Relaxed structures from a DFT study of C on Si's site near the interface of SiO2 on 4H-SiC(1-100)

They can include metastable forms and reference structures, such as a clean host or a free molecule. Learned potentials proposed many of the starting structures, and made any amorphous part.

A periodic cell (C161H8O138Si223), relaxed in HSE06:
530
Lattice="12.3112 10.0772 0 -12.3112 10.0772 0 -0.1149 0.7693 25.09" pbc="T T T"
Si -4.682 5.163 0.194
Si 4.532 5.279 0.183
C -4.542 7.069 0.208
C 7.769 7.073 0.209
C -7.698 7.193 0.168
C 4.615 7.194 0.157
H -9.265 10.029 0.188
H 3.04 10.03 0.187
Si -4.684 15.245 0.198
Si 4.53 15.357 0.188
Si 1.485 5.295 0.331
C 1.497 7.185 0.253
Si 1.484 15.372 0.33
C 1.497 17.262 0.251
Si -1.558 5.146 0.371
C -1.564 7.037 0.38
Si -1.559 15.224 0.369
C -1.564 17.116 0.375
Si 3.033 2.787 1.136
C -3.155 4.542 1.143
Si -9.248 7.763 1.143
Si -6.139 7.77 1.067
Si 3.065 7.764 1.139
Si 6.171 7.771 1.062
Si 3.03 12.864 1.136
C -3.156 14.62 1.143
C -6.232 14.655 1.063
C 6.079 14.655 1.062
Si -0.01 2.65 1.172
Si -3.121 2.698 1.24
C -0.005 4.537 1.19
C 3.041 4.68 1.198
Si -3.092 7.756 1.212
Si -0.025 7.761 1.196
Si 9.219 7.758 1.209
C -9.26 9.631 1.211
C -0.071 9.639 1.212
C 3.048 9.632 1.21
C -6.136 9.655 1.178
C -3.113 9.653 1.2
C 6.173 9.656 1.173
C 9.198 9.654 1.194
Si -0.012 12.727 1.175
Si -6.209 12.769 1.154
Si -3.121 12.775 1.244
Si 6.1 12.77 1.151
C -0.007 14.614 1.19
C 3.038 14.757 1.199
Si -0.025 17.838 1.192
C -0.07 19.717 1.207
C 1.535 2.089 2.042
Si -7.711 10.281 2.036
Si 4.597 10.282 2.032
C -7.755 12.181 2.017
C 1.533 12.166 2.044
C 4.554 12.181 2.014
C -1.562 2.082 2.081
Si -10.805 10.273 2.052
Si -4.64 10.268 2.106
Si -1.583 10.264 2.112
Si 1.505 10.273 2.055
Si 7.669 10.269 2.099
Si 10.729 10.265 2.105
C -4.673 12.165 2.082
C -1.564 12.159 2.087
C 7.637 12.165 2.077
Si -6.198 5.22 2.883
Si -3.128 5.214 2.926
Si 6.114 5.219 2.884
C -6.158 7.119 2.865
C 3.06 7.141 2.929
C 6.152 7.119 2.86
Si -3.128 15.292 2.926
C 3.057 17.218 2.931
Si -0.023 5.203 2.96
Si 3.051 5.254 2.96
C -3.1 7.11 2.961
C -0.021 7.104 2.954
Si -0.025 15.28 2.96
Si 3.048 15.331 2.961
C -3.099 17.187 2.957
C -0.021 17.181 2.95
Si -1.565 2.707 3.84
Si 1.518 2.71 3.823
C -4.665 4.597 3.809
C -1.58 4.594 3.824
C 4.591 4.604 3.816
Si -4.644 7.738 3.821
Si -1.56 7.735 3.846
Si 1.518 7.75 3.833
Si 7.667 7.739 3.815
Si -7.704 7.755 3.793
Si 4.609 7.755 3.792
C -10.806 9.637 3.828
C -7.711 9.644 3.815
C 1.503 9.638 3.832
C 4.598 9.643 3.811
Si -7.735 12.79 3.808
Si -4.656 12.787 3.84
Si -1.567 12.784 3.846
Si 1.515 12.787 3.826
Si 4.573 12.79 3.804
Si 7.654 12.787 3.834
C -4.664 14.674 3.81
C -1.581 14.671 3.826
C 4.588 14.681 3.814
Si -1.558 17.812 3.841
Si 1.515 17.826 3.835
C 1.517 4.599 3.851
C -4.638 9.627 3.859
C -1.572 9.624 3.866
C 7.671 9.627 3.851
C 10.741 9.624 3.857
C 1.513 14.677 3.854
Si -0.026 0.187 4.723
C -0.026 2.085 4.712
Si -9.259 10.264 4.704
Si -6.183 10.268 4.717
Si -3.104 10.263 4.744
Si -0.028 10.265 4.732
Si 3.05 10.264 4.704
Si 6.126 10.267 4.708
Si 9.207 10.264 4.731
C -9.263 12.16 4.705
C -6.195 12.162 4.7
C -3.108 12.161 4.727
C -0.028 12.163 4.72
C 3.046 12.16 4.705
C 6.114 12.161 4.692
C 9.203 12.161 4.716
Si -4.652 5.23 5.59
Si -1.573 5.229 5.601
Si 1.508 5.23 5.623
Si 4.593 5.231 5.593
C -7.714 7.128 5.58
C -4.643 7.122 5.597
C -1.563 7.12 5.618
C 1.514 7.124 5.615
C 4.604 7.127 5.583
C 7.669 7.122 5.59
Si -4.65 15.308 5.592
Si -1.575 15.307 5.603
Si 1.503 15.307 5.627
Si 4.588 15.308 5.589
C -1.563 17.197 5.61
C 1.508 17.201 5.62
Si -0.034 2.711 6.483
C -3.106 4.599 6.482
C -0.042 4.6 6.5
C 3.055 4.599 6.5
Si -6.178 7.749 6.479
Si -3.103 7.748 6.497
Si -0.03 7.746 6.509
Si 3.062 7.745 6.488
Si 6.142 7.749 6.481
C -9.263 9.634 6.481
C -6.177 9.637 6.487
C -3.097 9.638 6.512
C -0.031 9.635 6.505
C 3.046 9.634 6.482
C 6.13 9.636 6.476
C 9.214 9.638 6.494
Si -9.268 12.786 6.474
Si -6.185 12.787 6.466
Si -3.102 12.79 6.5
Si -0.038 12.79 6.492
Si 3.04 12.786 6.473
Si 6.123 12.786 6.457
Si 9.21 12.788 6.487
C -6.186 14.675 6.475
C -3.107 14.679 6.488
C -0.048 14.68 6.509
C 3.051 14.677 6.5
C 6.119 14.673 6.467
Si -3.102 17.828 6.48
Si -0.038 17.823 6.513
Si 3.056 17.822 6.489
C -0.028 19.711 6.493
C -7.723 12.158 7.327
C 4.587 12.158 7.323
C 7.664 12.163 7.343
C -1.561 2.093 7.389
C 1.496 2.083 7.356
Si -10.805 10.265 7.372
Si -7.722 10.263 7.355
Si -4.639 10.272 7.378
Si -1.56 10.275 7.404
Si 1.506 10.266 7.378
Si 4.588 10.263 7.35
Si 7.671 10.272 7.353
Si 10.754 10.273 7.38
C -4.646 12.168 7.363
C -1.563 12.177 7.408
C 1.495 12.16 7.36
C -6.17 7.118 8.247
Si -6.181 15.31 8.245
Si 6.121 15.302 8.235
C -3.099 17.211 8.245
Si -3.103 5.229 8.262
Si -0.051 5.226 8.284
Si 3.056 5.225 8.285
C -3.101 7.123 8.271
C -0.037 7.12 8.293
C 3.067 7.12 8.275
C 6.161 7.123 8.26
Si -3.103 15.321 8.264
Si -0.061 15.311 8.295
Si 3.048 15.303 8.286
C -0.057 17.202 8.307
C 3.053 17.198 8.277
Si 1.485 2.698 9.124
C -4.655 4.591 9.093
C 1.488 4.589 9.149
Si -7.695 7.733 9.144
Si 4.632 7.736 9.141
Si 7.706 7.77 9.147
C -10.811 9.632 9.149
C -7.715 9.618 9.119
C -4.629 9.637 9.146
C 4.595 9.618 9.114
C 7.677 9.645 9.114
C 10.763 9.646 9.148
Si -7.718 12.786 9.077
Si -4.645 12.803 9.132
Si 1.482 12.779 9.127
Si 4.589 12.784 9.073
Si 7.662 12.778 9.112
C -4.647 14.699 9.118
Si -1.56 2.706 9.179
C -1.587 4.6 9.21
C 4.612 4.598 9.167
Si 1.516 7.744 9.156
Si -4.638 7.75 9.152
Si -1.581 7.751 9.186
C -1.555 9.642 9.18
C 1.5 9.632 9.158
Si -1.565 12.81 9.199
C -1.597 14.71 9.235
C 1.481 14.669 9.15
C 4.605 14.672 9.166
Si -1.611 17.842 9.195
Si 1.499 17.824 9.157
C -9.26 12.126 9.904
C 3.05 12.126 9.906
C 6.105 12.144 9.941
Si -9.253 10.229 9.999
Si 3.061 10.229 10.004
Si 9.219 10.246 10.009
Si -6.183 10.269 9.989
Si -3.095 10.281 10.048
Si 6.129 10.265 9.973
C 9.194 12.133 10.009
C -6.202 12.154 9.953
C -3.118 12.167 10.03
C -0.016 2.094 10.101
Si -0.024 10.276 10.087
C -0.018 12.183 10.11
Si -0.025 20.346 10.072
Si -4.664 5.228 10.839
Si 1.481 5.23 10.917
C -7.662 7.111 10.928
C -4.637 7.13 10.934
C 1.532 7.124 10.934
C 4.711 7.116 10.924
Si 1.462 15.319 10.915
Si -4.621 15.365 10.869
C 1.465 17.207 10.931
Si 4.66 5.223 10.975
Si -1.596 5.252 11.017
C -1.599 7.148 10.991
C 7.844 7.241 10.971
Si 4.642 15.293 10.977
C -1.784 17.325 11.048
Si -1.647 15.391 11.052
Si -9.278 12.779 11.6
Si 3.031 12.78 11.601
C 3.039 4.59 11.732
C 6.135 9.678 11.74
Si 6.069 12.739 11.693
Si -6.239 12.767 11.699
C 3.021 14.668 11.733
C -3.157 17.963 11.75
C -3.191 4.553 11.775
Si 3.138 7.696 11.768
Si -6.146 7.804 11.827
Si -0.025 7.762 11.805
Si 6.241 7.815 11.805
C 9.217 9.509 11.752
C -9.24 9.57 11.777
C 3.08 9.569 11.787
C -6.176 9.678 11.751
C -3.09 9.697 11.835
Si 9.209 12.749 11.766
Si -3.106 12.771 11.803
C -6.09 14.65 11.846
C -3.197 14.647 11.826
C 6.209 14.611 11.843
Si -0.108 17.849 11.816
Si 3.081 17.774 11.764
Si -0.027 2.73 11.922
C -0.053 4.634 11.929
Si -3.14 7.819 11.868
C -0.018 9.627 11.882
Si -0.024 12.845 11.921
C -0.07 14.752 11.921
C -0.016 19.7 11.868
C 1.612 2.05 12.644
Si -7.722 10.284 12.634
Si 4.598 10.281 12.639
Si 7.674 10.286 12.602
C 1.61 12.137 12.646
C -7.796 12.177 12.576
C -4.715 12.199 12.63
C 4.514 12.171 12.578
C 7.615 12.165 12.59
C -1.603 2.022 12.683
Si -10.741 10.221 12.675
Si 1.572 10.226 12.682
Si -4.667 10.333 12.66
C -1.578 12.166 12.715
Si 10.739 10.21 12.752
Si -1.549 10.293 12.792
O -3.615 4.917 13.132
O 3.307 6.921 13.217
O -3.627 15.001 13.179
O 3.259 17.004 13.214
O -3.233 17.649 13.16
O -0.077 7.099 13.301
O -0.101 17.186 13.313
Si 2.993 5.336 13.435
O 6.489 7.469 13.414
Si 2.972 15.414 13.436
O -5.934 7.505 13.455
O -3.348 7.562 13.496
Si -5.174 14.516 13.519
Si 7.159 14.483 13.499
Si 0.08 5.506 13.61
Si 0.066 15.594 13.611
H -1.689 2.383 13.717
H -1.64 12.553 13.741
O 7.334 12.866 13.841
O 2.119 2.524 13.924
O 2.122 12.603 13.927
O -5.029 12.901 13.868
H -7.686 9.835 14.04
H 4.653 9.825 14.042
O 7.714 9.681 14.113
Si -8.552 12.856 14.113
Si 3.761 12.861 14.112
O 1.567 5.258 14.173
Si 7.83 8.053 14.171
O -10.553 9.721 14.204
O -4.706 9.726 14.174
O 1.738 9.722 14.213
O 1.549 15.33 14.18
O 3.994 4.402 14.314
Si -4.66 8.101 14.322
O 10.824 9.764 14.333
O 3.985 14.486 14.311
O -1.488 9.834 14.367
O -5.701 5.072 14.826
O -0.912 5.104 14.816
O -5.709 15.185 14.847
O -0.924 15.159 14.808
O -8.117 12.168 15.481
O 4.203 12.173 15.478
Si 1.818 19.081 15.646
O 2.808 7.747 15.731
Si 1.771 9.001 15.655
O 2.854 17.828 15.727
O 7.911 7.751 15.765
O -4.657 7.83 15.915
O 0.246 8.524 15.946
Si -1.119 9.407 15.892
O 0.298 18.599 15.941
Si -1.056 19.492 15.861
Si -0.943 4.706 16.382
O -1.258 13.148 16.439
Si -0.954 14.735 16.366
Si -6.202 15.237 16.375
Si 6.128 15.219 16.361
O -1.271 3.126 16.471
O -7.194 6.405 16.468
O 5.099 6.425 16.47
O -2.351 8.67 16.603
O -9.975 10.099 16.733
O 2.294 10.092 16.745
O 11.606 10.742 16.686
O -2.236 18.776 16.663
Si -8.281 7.526 16.832
Si 3.996 7.532 16.827
O -0.786 10.676 16.814
Si -8.098 12.914 16.917
Si 4.212 12.913 16.917
O -6.814 13.863 16.962
O 5.5 13.859 16.97
O 2.98 3.86 17.115
O 0.488 4.947 17.137
O -2.135 5.479 17.129
O -7.641 9.02 17.103
O 4.635 9.026 17.09
O 2.969 13.925 17.112
O 0.467 14.985 17.137
O -2.164 15.486 17.101
O -4.827 5.236 17.178
Si 8.594 8.327 17.17
Si -3.807 8.351 17.231
O -4.87 15.338 17.228
Si -0.579 2.041 17.447
Si -0.596 12.097 17.474
O 0.957 2.446 17.727
Si -8.68 10.145 17.715
Si 3.599 10.145 17.715
O 0.952 12.486 17.725
Si 1.558 3.944 17.85
Si 1.545 13.988 17.848
O 7.819 9.595 17.893
O -8.095 11.643 17.924
O 4.195 11.639 17.92
Si -3.498 5.528 17.994
O -4.528 9.636 17.964
Si -3.504 15.59 17.994
O 3.249 7.111 18.206
O 3.277 17.186 18.209
O -3.661 7.132 18.324
O -3.613 17.203 18.287
O -1.261 2.075 18.901
O -1.267 12.222 18.93
O -3.444 4.356 19.13
O -3.449 14.436 19.148
O -9.097 9.597 19.182
O 3.199 9.595 19.186
O 1.825 4.353 19.387
Si 8.017 10.176 19.44
O 1.811 14.399 19.385
Si 3.328 8.014 19.55
Si -4.302 10.198 19.503
Si -8.97 8.018 19.551
O -2.732 9.787 19.641
O 9.58 9.764 19.619
O 7.888 11.842 19.735
O -4.433 11.858 19.789
O 4.799 7.751 20.149
O -7.503 7.762 20.163
Si -3.768 13.326 20.317
Si 8.546 13.311 20.287
O -0.621 8.167 20.369
O 6.994 9.297 20.402
O 2.076 17.704 20.447
O -0.623 18.235 20.366
Si -1.032 2.146 20.503
O 2.071 7.619 20.455
O -5.309 9.306 20.467
Si -1.036 12.247 20.532
Si -1.652 19.446 20.749
Si -1.646 9.38 20.761
Si 1.201 4.342 20.876
Si 1.207 14.417 20.882
O 0.188 3.085 20.979
Si 6.099 8.069 21.049
O 11.52 10.716 21.047
O 0.188 13.17 21.023
O -2.411 2.782 21.05
O 0.393 5.743 21.069
Si 0.61 7.351 21.078
Si -6.208 8.061 21.076
O -0.789 10.73 21.052
O -2.415 12.876 21.088
O 0.406 15.822 21.064
Si 0.617 17.43 21.073
O -5.387 6.669 21.256
O 6.925 6.683 21.251
O -4.536 14.263 21.438
O 7.788 14.25 21.421
O 2.416 4.138 21.963
O -2.634 8.974 21.965
O 9.668 8.973 21.955
O 2.43 14.222 21.96
Si -4.512 5.635 22.164
Si -4.521 15.727 22.17
O -3.079 6.425 22.356
O -3.083 16.505 22.362
O -6.824 8.35 22.535
O 5.488 8.38 22.507
O 0.636 7.901 22.584
O 0.642 17.979 22.579
Si -2.939 7.885 23.082
O -9.37 8.981 23.139
O 2.939 8.98 23.135
Si -2.942 17.968 23.081
Si 2.736 4.508 23.506
Si 2.74 14.588 23.507
Si -7.832 8.934 23.629
Si 4.48 8.939 23.616
O -4.989 5.458 23.72
Si 1.411 8.796 23.66
O -11.546 10.304 23.702
O 0.765 10.303 23.706
O -5.002 15.549 23.722
Si 1.412 18.874 23.659
O 4.087 5.418 23.766
O -7.334 10.495 23.758
O 4.971 10.501 23.757
O 4.088 15.498 23.77
O 1.457 5.423 23.925
O -4.309 8.234 23.926
O 8 8.239 23.926
O -1.816 10.947 23.918
O 10.496 10.949 23.913
O -4.658 10.978 23.885
O 7.65 10.981 23.881
O 1.457 15.499 23.924
H -1.622 15.575 24.048
H -1.622 5.498 24.05
O -1.666 8.108 24.064
O -1.667 18.19 24.06
Si -0.327 1.039 24.582
O 2.859 3.266 24.582
Si -0.327 11.115 24.587
Si -6.133 11.196 24.576
Si 6.176 11.199 24.573
Si -3.237 11.285 24.626
Si 9.073 11.287 24.621
O 2.857 13.344 24.582
O -0.089 2.655 24.784
O -0.091 12.731 24.788
O -6.347 12.802 24.767
O 5.962 12.805 24.764
O -3.226 12.905 24.835
O 9.085 12.906 24.831
